Relaxed crystal structures

K2Zn3SiAs4 (C222), relaxed in HSE06:
{"group": "C222", "cell": {"a": 5.764, "b": 14.422, "c": 5.739}, "sites": [["K", "4k", 0.25, 0.25, 0.2484], ["Zn", "2a", 0, 0, 0], ["Zn", "2b", 0, 0.5, 0], ["Zn", "2c", 0.5, 0, 0.5], ["Si", "2d", 0, 0, 0.5], ["As", "8l", 0.2318, 0.1043, 0.7317]]}

KZnAs (P-6m2), relaxed in HSE06:
{"group": "P-6m2", "cell": {"a": 4.228, "c": 5.229}, "sites": [["K", "1a", 0, 0, 0], ["Zn", "1d", "1/3", "2/3", 0.5], ["As", "1f", "2/3", "1/3", 0.5]]}

K3As (P63/mmc), relaxed in HSE06:
{"group": "P6_3/mmc", "cell": {"a": 5.811, "c": 10.295}, "sites": [["K", "2b", 0, 0, 0.25], ["K", "4f", "1/3", "2/3", 0.58], ["As", "2c", "1/3", "2/3", 0.25]]}

K3As (P6/mmm), relaxed in HSE06:
{"group": "P6/mmm", "cell": {"a": 5.967, "c": 6.516}, "sites": [["As", "1a", 0, 0, 0], ["K", "1b", 0, 0, 0.5], ["K", "2c", "1/3", "2/3", 0]]}

K2As (R-3m), relaxed in HSE06:
{"group": "R-3m", "cell": {"a": 5.668, "c": 22.098}, "sites": [["As", "6c", 0, 0, 0.0582], ["K", "6c", 0, 0, 0.2045], ["K", "6c", 0, 0, 0.3623]]}

K7As3 (R3m), relaxed in HSE06:
{"group": "R3m", "cell": {"a": 5.682, "c": 37.266}, "sites": [["As", "3a", 0, 0, 0.0354], ["As", "3a", 0, 0, 0.9652], ["As", "3a", 0, 0, 0.4971], ["K", "3a", 0, 0, 0.1589], ["K", "3a", 0, 0, 0.3145], ["K", "3a", 0, 0, 0.4063], ["K", "3a", 0, 0, 0.5873], ["K", "3a", 0, 0, 0.6776], ["K", "3a", 0, 0, 0.7822], ["K", "3a", 0, 0, 0.8773]]}

K7As3 (P-6m2), relaxed in HSE06:
{"group": "P-6m2", "cell": {"a": 5.669, "c": 12.745}, "sites": [["As", "2g", 0, 0, 0.101], ["As", "1d", "1/3", "2/3", 0.5], ["K", "2g", 0, 0, 0.3582], ["K", "2h", "1/3", "2/3", 0.2391], ["K", "1c", "1/3", "2/3", 0], ["K", "1e", "2/3", "1/3", 0], ["K", "1f", "2/3", "1/3", 0.5]]}

K4ZnAs2 (R-3m), relaxed in HSE06:
{"group": "R-3m", "cell": {"a": 5.771, "c": 27.011}, "sites": [["Zn", "3a", 0, 0, 0], ["As", "6c", 0, 0, 0.0854], ["K", "6c", 0, 0, 0.2086], ["K", "6c", 0, 0, 0.386]]}

K3As (R3m), relaxed in HSE06:
{"group": "R3m", "cell": {"a": 5.8, "c": 36.548}, "sites": [["As", "3a", 0, 0, 0], ["As", "3a", 0, 0, 0.1819], ["K", "3a", 0, 0, 0.0941], ["K", "3a", 0, 0, 0.2694], ["K", "3a", 0, 0, 0.3649], ["K", "3a", 0, 0, 0.5026], ["K", "3a", 0, 0, 0.6548], ["K", "3a", 0, 0, 0.8711]]}

K7As3 (P63/mmc), relaxed in HSE06:
{"group": "P6_3/mmc", "cell": {"a": 5.719, "c": 24.997}, "sites": [["As", "4e", 0, 0, 0.0515], ["As", "2c", "1/3", "2/3", 0.25], ["K", "4e", 0, 0, 0.1799], ["K", "4f", "1/3", "2/3", 0.1134], ["K", "4f", "1/3", "2/3", 0.974], ["K", "2d", "1/3", "2/3", 0.75]]}

K7As3 (R-3m), relaxed in HSE06:
{"group": "R-3m", "cell": {"a": 5.721, "c": 75.099}, "sites": [["As", "6c", 0, 0, 0.3015], ["As", "6c", 0, 0, 0.2673], ["As", "6c", 0, 0, 0.1323], ["K", "6c", 0, 0, 0.0401], ["K", "6c", 0, 0, 0.0867], ["K", "6c", 0, 0, 0.1778], ["K", "6c", 0, 0, 0.2245], ["K", "6c", 0, 0, 0.3443], ["K", "6c", 0, 0, 0.391], ["K", "6c", 0, 0, 0.4651]]}

K7As3 (Amm2), relaxed in HSE06:
{"group": "Amm2", "cell": {"a": 5.562, "b": 12.804, "c": 10.185}, "sites": [["K", "2a", 0, 0, 0], ["K", "2a", 0, 0, 0.3191], ["K", "2b", 0.5, 0, 0.4919], ["K", "4d", 0, 0.244, 0.5981], ["K", "4e", 0.5, 0.1503, 0.8194], ["As", "2a", 0, 0, 0.6815], ["As", "4e", 0.5, 0.101, 0.1669]]}

K2As (Immm), relaxed in HSE06:
{"group": "Immm", "cell": {"a": 5.164, "b": 13.161, "c": 6.6}, "sites": [["As", "4g", 0, 0.0997, 0], ["K", "4h", 0, 0.229, 0.5], ["K", "4j", 0.5, 0, 0.2397]]}

K2As (P42/mnm), relaxed in HSE06:
{"group": "P4_2/mnm", "cell": {"a": 8.93, "c": 5.706}, "sites": [["As", "4f", 0.1011, 0.1011, 0], ["K", "4f", 0.3661, 0.3661, 0], ["K", "4g", 0.2472, 0.7528, 0]]}
